Relaxed structures from a DFT study of Mo(HBr)N adsorbed on Mo/N-terminated β-Mo2N(001)

They can include metastable forms and reference structures, such as a clean host or a free molecule. Learned potentials proposed many of the starting structures, and made any amorphous part.

A slab (BrHMo73N37), relaxed in rev-vdW-DF2 with the first 72 atoms held:
112
Lattice="12.0037 0 0 -3.0009 9.0027 0 0 0 27.5" pbc="T T F"
Mo 1.511 1.5 6
Mo 7.512 1.5 6
Mo -1.49 4.501 6
Mo 4.511 4.501 6
Mo 1.51 7.502 6
Mo 7.512 7.502 6
N 0.01 0 6.094
N 6.012 0 6.094
N 3.011 3.001 6.094
N 9.013 3.001 6.094
N 0.01 6.002 6.094
N 6.012 6.002 6.094
Mo 4.511 1.5 6.189
Mo 10.513 1.5 6.189
Mo 1.511 4.501 6.189
Mo 7.512 4.501 6.189
Mo -1.49 7.502 6.189
Mo 4.511 7.502 6.189
Mo 3.011 0 7.997
Mo 9.013 0 7.997
Mo 0.01 3.001 7.997
Mo 6.012 3.001 7.997
Mo 3.011 6.002 7.997
Mo 9.013 6.002 7.997
N 1.511 1.5 8.091
N 7.512 1.5 8.091
N -1.49 4.501 8.091
N 4.511 4.501 8.091
N 1.51 7.502 8.091
N 7.512 7.502 8.091
Mo 0.01 0 8.185
Mo 6.012 0 8.185
Mo 3.011 3.001 8.185
Mo 9.013 3.001 8.185
Mo 0.01 6.002 8.185
Mo 6.012 6.002 8.185
Mo 4.511 1.5 9.993
Mo 10.513 1.5 9.993
Mo 1.511 4.501 9.993
Mo 7.512 4.501 9.993
Mo -1.49 7.502 9.993
Mo 4.511 7.502 9.993
N 3.011 0 10.088
N 9.013 0 10.088
N 0.01 3.001 10.088
N 6.012 3.001 10.088
N 3.011 6.002 10.088
N 9.013 6.002 10.088
Mo 1.511 1.5 10.182
Mo 7.512 1.5 10.182
Mo -1.49 4.501 10.182
Mo 4.511 4.501 10.182
Mo 1.51 7.502 10.182
Mo 7.512 7.502 10.182
Mo 0.01 0 11.99
Mo 6.012 0 11.99
Mo 3.011 3.001 11.99
Mo 9.013 3.001 11.99
Mo 0.01 6.002 11.99
Mo 6.012 6.002 11.99
N 4.511 1.5 12.084
N 10.513 1.5 12.084
N 1.511 4.501 12.084
N 7.512 4.501 12.084
N -1.49 7.502 12.084
N 4.511 7.502 12.084
Mo 3.011 0 12.178
Mo 9.013 0 12.178
Mo 0.01 3.001 12.178
Mo 6.012 3.001 12.178
Mo 3.011 6.002 12.178
Mo 9.013 6.002 12.178
N 0.031 0.005 14.026
N 0.031 5.974 14.043
Mo 7.495 1.567 14.146
N 3.023 2.997 14.065
N 9.008 3.002 14.07
Mo -1.48 4.476 14.1
N 6.01 6.018 14.051
Mo 7.507 7.54 14.139
N 3.003 9 14.057
Mo 1.481 1.516 14.168
Mo 10.553 1.505 14.233
Mo 4.502 4.519 14.163
Mo 4.443 7.428 14.223
Mo -1.472 7.469 14.235
Mo 1.507 7.493 14.164
Mo 4.531 1.506 14.265
Mo 1.555 4.527 14.255
Mo 7.512 4.495 14.254
Mo 6.001 3.001 16
Mo 0.055 6.045 16.038
Mo 3.001 5.99 15.993
Mo 6.019 5.959 16.043
Mo 9.012 6.055 15.963
Mo 0.026 8.998 15.988
Mo 3.037 8.987 16.05
Mo 5.939 8.977 16
Mo 9.107 2.881 16.142
Mo -0.117 2.951 16.127
Mo 3.024 3 16.059
Mo -2.859 8.995 16.109
N -1.506 4.63 16.167
N 1.591 1.519 16.333
N 7.437 1.536 16.319
N 4.495 4.513 16.348
N 7.486 7.481 16.267
N 1.543 7.516 16.35
N 10.519 2.564 17.665
Mo 10.481 0.74 17.773
Br 8.213 8.204 19.769
H 7.188 8.249 20.843

A slab (BrHMo73N37), relaxed in rev-vdW-DF2 with the first 72 atoms held:
112
Lattice="12.0037 0 0 -3.0009 9.0027 0 0 0 27.5" pbc="T T F"
Mo 1.511 1.5 6
Mo 7.512 1.5 6
Mo -1.49 4.501 6
Mo 4.511 4.501 6
Mo 1.51 7.502 6
Mo 7.512 7.502 6
N 0.01 0 6.094
N 6.012 0 6.094
N 3.011 3.001 6.094
N 9.013 3.001 6.094
N 0.01 6.002 6.094
N 6.012 6.002 6.094
Mo 4.511 1.5 6.189
Mo 10.513 1.5 6.189
Mo 1.511 4.501 6.189
Mo 7.512 4.501 6.189
Mo -1.49 7.502 6.189
Mo 4.511 7.502 6.189
Mo 3.011 0 7.997
Mo 9.013 0 7.997
Mo 0.01 3.001 7.997
Mo 6.012 3.001 7.997
Mo 3.011 6.002 7.997
Mo 9.013 6.002 7.997
N 1.511 1.5 8.091
N 7.512 1.5 8.091
N -1.49 4.501 8.091
N 4.511 4.501 8.091
N 1.51 7.502 8.091
N 7.512 7.502 8.091
Mo 0.01 0 8.185
Mo 6.012 0 8.185
Mo 3.011 3.001 8.185
Mo 9.013 3.001 8.185
Mo 0.01 6.002 8.185
Mo 6.012 6.002 8.185
Mo 4.511 1.5 9.993
Mo 10.513 1.5 9.993
Mo 1.511 4.501 9.993
Mo 7.512 4.501 9.993
Mo -1.49 7.502 9.993
Mo 4.511 7.502 9.993
N 3.011 0 10.088
N 9.013 0 10.088
N 0.01 3.001 10.088
N 6.012 3.001 10.088
N 3.011 6.002 10.088
N 9.013 6.002 10.088
Mo 1.511 1.5 10.182
Mo 7.512 1.5 10.182
Mo -1.49 4.501 10.182
Mo 4.511 4.501 10.182
Mo 1.51 7.502 10.182
Mo 7.512 7.502 10.182
Mo 0.01 0 11.99
Mo 6.012 0 11.99
Mo 3.011 3.001 11.99
Mo 9.013 3.001 11.99
Mo 0.01 6.002 11.99
Mo 6.012 6.002 11.99
N 4.511 1.5 12.084
N 10.513 1.5 12.084
N 1.511 4.501 12.084
N 7.512 4.501 12.084
N -1.49 7.502 12.084
N 4.511 7.502 12.084
Mo 3.011 0 12.178
Mo 9.013 0 12.178
Mo 0.01 3.001 12.178
Mo 6.012 3.001 12.178
Mo 3.011 6.002 12.178
Mo 9.013 6.002 12.178
N 0.019 6.003 14.049
N 6.004 5.987 14.039
N 6.01 0.008 14.065
Mo 7.466 1.5 14.138
N 3.002 3.007 14.065
N 9.036 2.99 14.054
Mo 1.521 7.502 14.106
Mo 7.493 7.495 14.141
N -2.994 8.993 14.051
Mo 1.487 1.515 14.16
Mo 10.592 1.56 14.224
Mo -1.482 4.513 14.163
Mo 7.549 4.478 14.229
Mo 4.47 4.551 14.173
Mo 4.498 7.463 14.23
Mo 4.518 1.498 14.257
Mo 1.48 4.47 14.257
Mo -1.483 7.505 14.259
Mo 2.987 0.029 15.97
Mo 9.045 0.056 16.022
Mo 0.013 3.006 15.988
Mo 6.02 2.986 15.996
Mo 9.028 2.998 16.044
Mo -0.036 5.956 16.046
Mo 8.998 6 15.988
Mo -2.949 8.997 16.048
Mo 3.035 2.974 16.057
Mo 6.016 5.827 16.096
Mo 3.069 6.139 16.128
Mo 3.122 8.909 16.139
N 1.375 7.526 16.176
N 1.492 1.527 16.349
N 7.499 1.568 16.307
N 10.497 4.475 16.348
N 7.558 7.483 16.259
N 4.469 4.433 16.358
N 3.459 7.539 17.665
Mo 5.284 7.557 17.77
Br 6.821 8.52 19.676
H 6.762 7.621 20.853

A slab (BrHMo73N37), relaxed in rev-vdW-DF2 with the first 72 atoms held:
112
Lattice="12.0037 0 0 -3.0009 9.0027 0 0 0 27.5" pbc="T T F"
Mo 1.511 1.5 6
Mo 7.512 1.5 6
Mo -1.49 4.501 6
Mo 4.511 4.501 6
Mo 1.51 7.502 6
Mo 7.512 7.502 6
N 0.01 0 6.094
N 6.012 0 6.094
N 3.011 3.001 6.094
N 9.013 3.001 6.094
N 0.01 6.002 6.094
N 6.012 6.002 6.094
Mo 4.511 1.5 6.189
Mo 10.513 1.5 6.189
Mo 1.511 4.501 6.189
Mo 7.512 4.501 6.189
Mo -1.49 7.502 6.189
Mo 4.511 7.502 6.189
Mo 3.011 0 7.997
Mo 9.013 0 7.997
Mo 0.01 3.001 7.997
Mo 6.012 3.001 7.997
Mo 3.011 6.002 7.997
Mo 9.013 6.002 7.997
N 1.511 1.5 8.091
N 7.512 1.5 8.091
N -1.49 4.501 8.091
N 4.511 4.501 8.091
N 1.51 7.502 8.091
N 7.512 7.502 8.091
Mo 0.01 0 8.185
Mo 6.012 0 8.185
Mo 3.011 3.001 8.185
Mo 9.013 3.001 8.185
Mo 0.01 6.002 8.185
Mo 6.012 6.002 8.185
Mo 4.511 1.5 9.993
Mo 10.513 1.5 9.993
Mo 1.511 4.501 9.993
Mo 7.512 4.501 9.993
Mo -1.49 7.502 9.993
Mo 4.511 7.502 9.993
N 3.011 0 10.088
N 9.013 0 10.088
N 0.01 3.001 10.088
N 6.012 3.001 10.088
N 3.011 6.002 10.088
N 9.013 6.002 10.088
Mo 1.511 1.5 10.182
Mo 7.512 1.5 10.182
Mo -1.49 4.501 10.182
Mo 4.511 4.501 10.182
Mo 1.51 7.502 10.182
Mo 7.512 7.502 10.182
Mo 0.01 0 11.99
Mo 6.012 0 11.99
Mo 3.011 3.001 11.99
Mo 9.013 3.001 11.99
Mo 0.01 6.002 11.99
Mo 6.012 6.002 11.99
N 4.511 1.5 12.084
N 10.513 1.5 12.084
N 1.511 4.501 12.084
N 7.512 4.501 12.084
N -1.49 7.502 12.084
N 4.511 7.502 12.084
Mo 3.011 0 12.178
Mo 9.013 0 12.178
Mo 0.01 3.001 12.178
Mo 6.012 3.001 12.178
Mo 3.011 6.002 12.178
Mo 9.013 6.002 12.178
N 0.007 5.981 14.025
N 6.02 6.001 14.047
N 0.009 0.004 14.073
Mo 1.467 1.493 14.146
N 3.033 2.989 14.054
N 9.003 3.004 14.063
Mo 1.493 7.49 14.141
Mo 7.526 7.498 14.097
N 3.008 8.991 14.052
Mo 7.488 1.517 14.161
Mo 4.588 1.556 14.226
Mo -1.514 4.54 14.166
Mo 1.535 4.47 14.239
Mo 4.522 4.51 14.164
Mo -1.492 7.466 14.234
Mo 10.527 1.508 14.26
Mo 7.481 4.471 14.255
Mo 4.514 7.501 14.256
Mo 3.045 0.041 16.014
Mo 6.062 0.003 16.048
Mo 8.985 0.027 15.966
Mo 0.02 2.981 16.001
Mo 3.024 2.991 16.043
Mo 6.017 3.011 15.989
Mo 2.997 6.001 15.984
Mo 5.96 5.957 16.045
Mo 9.035 2.981 16.055
Mo -0.01 5.891 16.109
Mo 9.056 6.136 16.125
Mo -2.869 8.913 16.148
N 7.371 7.53 16.161
N 1.508 1.561 16.32
N 10.484 4.438 16.339
N 1.574 7.497 16.262
N 7.499 1.537 16.352
N 4.491 4.473 16.352
N 9.429 7.508 17.663
Mo -0.748 7.533 17.798
Br 0.808 6.78 19.772
H 0.786 7.794 20.859

A slab (BrHMo73N37), relaxed in rev-vdW-DF2 with the first 72 atoms held:
112
Lattice="12.0037 0 0 -3.0009 9.0027 0 0 0 27.5" pbc="T T F"
Mo 1.511 1.5 6
Mo 7.512 1.5 6
Mo -1.49 4.501 6
Mo 4.511 4.501 6
Mo 1.51 7.502 6
Mo 7.512 7.502 6
N 0.01 0 6.094
N 6.012 0 6.094
N 3.011 3.001 6.094
N 9.013 3.001 6.094
N 0.01 6.002 6.094
N 6.012 6.002 6.094
Mo 4.511 1.5 6.189
Mo 10.513 1.5 6.189
Mo 1.511 4.501 6.189
Mo 7.512 4.501 6.189
Mo -1.49 7.502 6.189
Mo 4.511 7.502 6.189
Mo 3.011 0 7.997
Mo 9.013 0 7.997
Mo 0.01 3.001 7.997
Mo 6.012 3.001 7.997
Mo 3.011 6.002 7.997
Mo 9.013 6.002 7.997
N 1.511 1.5 8.091
N 7.512 1.5 8.091
N -1.49 4.501 8.091
N 4.511 4.501 8.091
N 1.51 7.502 8.091
N 7.512 7.502 8.091
Mo 0.01 0 8.185
Mo 6.012 0 8.185
Mo 3.011 3.001 8.185
Mo 9.013 3.001 8.185
Mo 0.01 6.002 8.185
Mo 6.012 6.002 8.185
Mo 4.511 1.5 9.993
Mo 10.513 1.5 9.993
Mo 1.511 4.501 9.993
Mo 7.512 4.501 9.993
Mo -1.49 7.502 9.993
Mo 4.511 7.502 9.993
N 3.011 0 10.088
N 9.013 0 10.088
N 0.01 3.001 10.088
N 6.012 3.001 10.088
N 3.011 6.002 10.088
N 9.013 6.002 10.088
Mo 1.511 1.5 10.182
Mo 7.512 1.5 10.182
Mo -1.49 4.501 10.182
Mo 4.511 4.501 10.182
Mo 1.51 7.502 10.182
Mo 7.512 7.502 10.182
Mo 0.01 0 11.99
Mo 6.012 0 11.99
Mo 3.011 3.001 11.99
Mo 9.013 3.001 11.99
Mo 0.01 6.002 11.99
Mo 6.012 6.002 11.99
N 4.511 1.5 12.084
N 10.513 1.5 12.084
N 1.511 4.501 12.084
N 7.512 4.501 12.084
N -1.49 7.502 12.084
N 4.511 7.502 12.084
Mo 3.011 0 12.178
Mo 9.013 0 12.178
Mo 0.01 3.001 12.178
Mo 6.012 3.001 12.178
Mo 3.011 6.002 12.178
Mo 9.013 6.002 12.178
N 2.998 3.022 14.046
N 5.999 0.013 14.052
N 9.027 2.985 14.056
Mo 4.535 4.505 14.126
N 0.011 6.006 14.05
N 6.026 5.991 14.053
Mo 1.509 7.529 14.122
N -2.986 8.999 14.061
Mo 1.498 1.512 14.156
Mo 7.496 1.487 14.153
Mo -1.48 4.495 14.159
Mo 1.457 4.461 14.249
Mo 4.526 7.516 14.219
Mo 7.509 7.477 14.158
Mo 4.508 1.52 14.253
Mo 10.548 1.524 14.258
Mo 7.514 4.479 14.254
Mo -1.49 7.504 14.263
Mo 3.013 0.009 15.977
Mo 0.009 3.004 15.984
Mo 3.014 2.969 16.037
Mo 6.02 3.004 15.985
Mo 9.015 3.022 16.049
Mo -0.018 5.998 16.045
Mo 9.011 6.001 15.986
Mo 6.018 8.997 16.033
Mo 0.029 0.01 16.058
Mo 3.016 6.016 16.105
Mo 5.929 6.109 16.117
Mo 3.127 8.926 16.114
N 4.536 4.45 16.25
N 1.452 7.541 16.245
N 1.499 1.517 16.342
N 7.528 1.541 16.294
N -1.485 4.494 16.343
N 7.568 7.496 16.295
Mo 4.497 7.485 17.921
N 3.248 6.247 18.069
Br 9.044 0.011 19.476
H 5.689 8.662 20.901
